Relaxed surfaces of BaCeO3 (Pnma)

Miller indices refer to the conventional cell with roughly a = 6.2 Å, b = 8.8 Å, c = 6.2 Å. A slab's termination, or an adsorbate's site, needn't be the most stable one. Unless it was free, the lattice is the bulk crystal's, which may come from another functional.

A (001) slab (8 Ba, 8 Ce and 24 O atoms), relaxed in r2SCAN:
40
Lattice="6.2383 0 0 0 8.8001 0 0 0 27.9466" pbc="T T F"
O 4.248 0.034 8.428
O 4.248 4.366 8.428
O 0.367 6.6 8.922
Ba 2.999 2.2 9.286
Ce 6.075 4.453 9.308
Ba 3.053 6.6 9.319
Ce 6.075 8.747 9.308
O 0.147 2.2 9.443
O 1.746 4.542 10.632
O 1.746 8.658 10.632
O 4.998 4.748 11.192
O 4.998 8.452 11.192
O 3.361 2.2 11.894
Ce 3.131 0.026 12.408
Ba 6.162 2.2 12.356
Ce 3.131 4.374 12.408
Ba 0.177 6.6 12.436
O 2.975 6.6 12.794
O 1.366 0.37 13.761
O 1.366 4.03 13.761
O 4.485 0.37 14.185
O 4.485 4.03 14.185
O 6.094 6.6 15.153
Ce 0.012 0.026 15.538
Ce 0.012 4.374 15.538
Ba 3.296 6.6 15.51
Ba 3.043 2.2 15.59
O 0.242 2.2 16.053
O 1.879 4.748 16.755
O 1.879 8.452 16.755
O 4.865 4.542 17.315
O 4.865 8.658 17.315
O 3.266 2.2 18.503
Ce 2.956 4.453 18.639
Ba 6.173 6.6 18.627
Ce 2.956 8.747 18.639
Ba 6.118 2.2 18.661
O 3.486 6.6 19.024
O 1.129 0.034 19.519
O 1.129 4.366 19.519

A (111) slab (12 Ba, 12 Ce and 36 O atoms), relaxed in r2SCAN with the first 22 atoms held:
60
Lattice="8.8291 0 0 4.4078 9.8453 0 0 0 28.2096" pbc="T T F"
O 1.95 2.313 11.846
O 6.188 8.99 12.418
Ba 4.275 3.915 12.722
Ba 8.754 3.886 12.779
O 11.298 8.679 13.039
O 4.415 0.767 13.255
O 10.779 5.575 13.483
Ce 2.204 0.99 13.647
Ce 6.618 0.99 13.647
O 6.866 6.249 13.812
O 8.822 1.212 14.039
O 6.346 3.146 14.255
Ba 8.891 7.938 14.515
Ba 4.541 7.91 14.572
O 2.628 2.834 14.876
O 6.866 9.512 15.448
Ce 2.204 4.923 15.62
Ce 6.618 4.923 15.62
O 4.415 5.37 15.564
O 8.822 4.475 15.676
O 6.371 0.333 15.792
O 10.609 7.011 16.364
O 6.521 4.509 8.207
Ba 8.468 5.974 8.948
Ba 4.419 5.89 8.991
O 2.5 0.915 9.318
O 8.788 2.649 9.406
Ce 2.168 2.864 9.719
Ce 6.636 3.05 9.68
O 6.351 7.415 9.66
O 11.349 8.155 9.919
O 4.408 3.275 10.001
O 10.743 5.095 10.031
Ba 4.556 9.831 10.454
Ba 8.903 9.836 10.691
O 7.086 4.75 11
O 6.739 1.56 11.384
O 8.815 7.307 11.516
Ce 11.034 6.923 11.595
O 4.389 6.353 11.69
Ce 6.585 6.897 11.703
Ba 4.467 1.862 16.707
Ba 8.611 1.901 16.675
O 6.803 6.731 17.033
O 4.476 8.69 17.263
O 6.387 3.607 17.368
Ce 6.63 8.887 17.51
Ce 11.016 8.827 17.768
O 2.344 4.337 17.854
O 8.708 8.902 17.851
O 2.073 1.241 18.101
Ba 4.461 5.899 18.459
Ba 8.94 5.955 18.507
O 6.784 1.13 18.678
O 11.165 7.363 19.171
Ce 2.199 2.89 19.416
O 8.974 3.308 19.444
Ce 6.622 3.088 19.533
O 4.265 3.094 19.576
O 6.607 5.062 19.846
